Orthorhombic Cu2In4SbAsTe4 from first principles

This crystal was built from CuIn2SbTe2 (I-4m2; itself a constructed crystal) by replacing 50% of the Sb by Bi in an ordered pattern, then replacing Bi by As.

Method
r2SCAN: meta-GGA DFT (our DFT code), gave the structure
HSE06: hybrid DFT (our DFT code), relaxed for itself
PBEsol: plane-wave DFT (our DFT code), relaxed for itself

Computing times, on virtual CPUs of a shared AMD EPYC server
Method | k-points | One run
r2SCAN (our DFT code) | 4×4×4 | 2.6 min on 1 CPU
PBEsol (our DFT code) | 4×4×4 | 78 s on 1 CPU
r2SCAN+SOC (our DFT code) | 4×4×4 | 2.1 min on 4 CPUs
mBEEF (VASP) | 4×4×4 | not given
r2SCAN0 (our DFT code) | 3×3×3 | 1.8 min on 4 CPUs
HSE06 (our DFT code) | 3×3×3 | 2 min on 2 CPUs
One run is the wall time to compute the 12-atom cell from scratch, at fixed geometry with those k-points, plus any analysis of its bands, orbitals and charges, which differs between methods. Semilocal runs correct the energies, forces and stresses of r2SCAN0 (our DFT code) and HSE06 (our DFT code) for a coarse k-mesh, and a single run's time leaves them out.

Spin-orbit coupling is left out of the properties listed below, though the crystal holds Sb and Te. The HSE06 k-mesh is coarse, which can put its gap about 0.1 eV off.

Properties
Property | r2SCAN | HSE06 | PBEsol
Band gap (eV) | 0.12 | 0.60 | 0.00
Formation energy (eV/atom) | −0.342 | −0.378 | −0.184
Volume per atom (Å³) | 30.83 | 30.98 | 30.18
Bulk modulus (GPa) | n/a | n/a | 50
Harmonic-mean electron mass (m_e) | n/a | 0.052 | n/a
Harmonic-mean hole mass (m_e) | n/a | 0.13 | n/a

The r2SCAN gap is so narrow that the bands may be crossed or inverted. r2SCAN0 typically makes a semiconductor's gap 0.7 eV too wide. The hybrid r2SCAN0 in our DFT code disagrees on the band gap, giving 1.48 eV.

Stability
At 0 K, r2SCAN finds no imaginary vibration at the zone centre.

Structure
The crystal is orthorhombic (C222). Its primitive cell in POSCAR format:
Cu2In4SbAsTe4
1.0
-4.442 4.442 0
-4.4436 -4.4436 0
2.2218 2.2218 9.3708
Cu In As Sb Te
2 4 1 1 4
Direct
0.0028 0 0
0.4972 0.5 0
0.9897 0.3249 0.6693
0.5103 0.8444 0.6693
0.5103 0.1556 0.3307
0.9897 0.6751 0.3307
0.75 0 0.5
0.25 0.5 0.5
0.75 0.3211 0.1422
0.25 0.8222 0.1444
0.75 0.6789 0.8578
0.25 0.1778 0.8556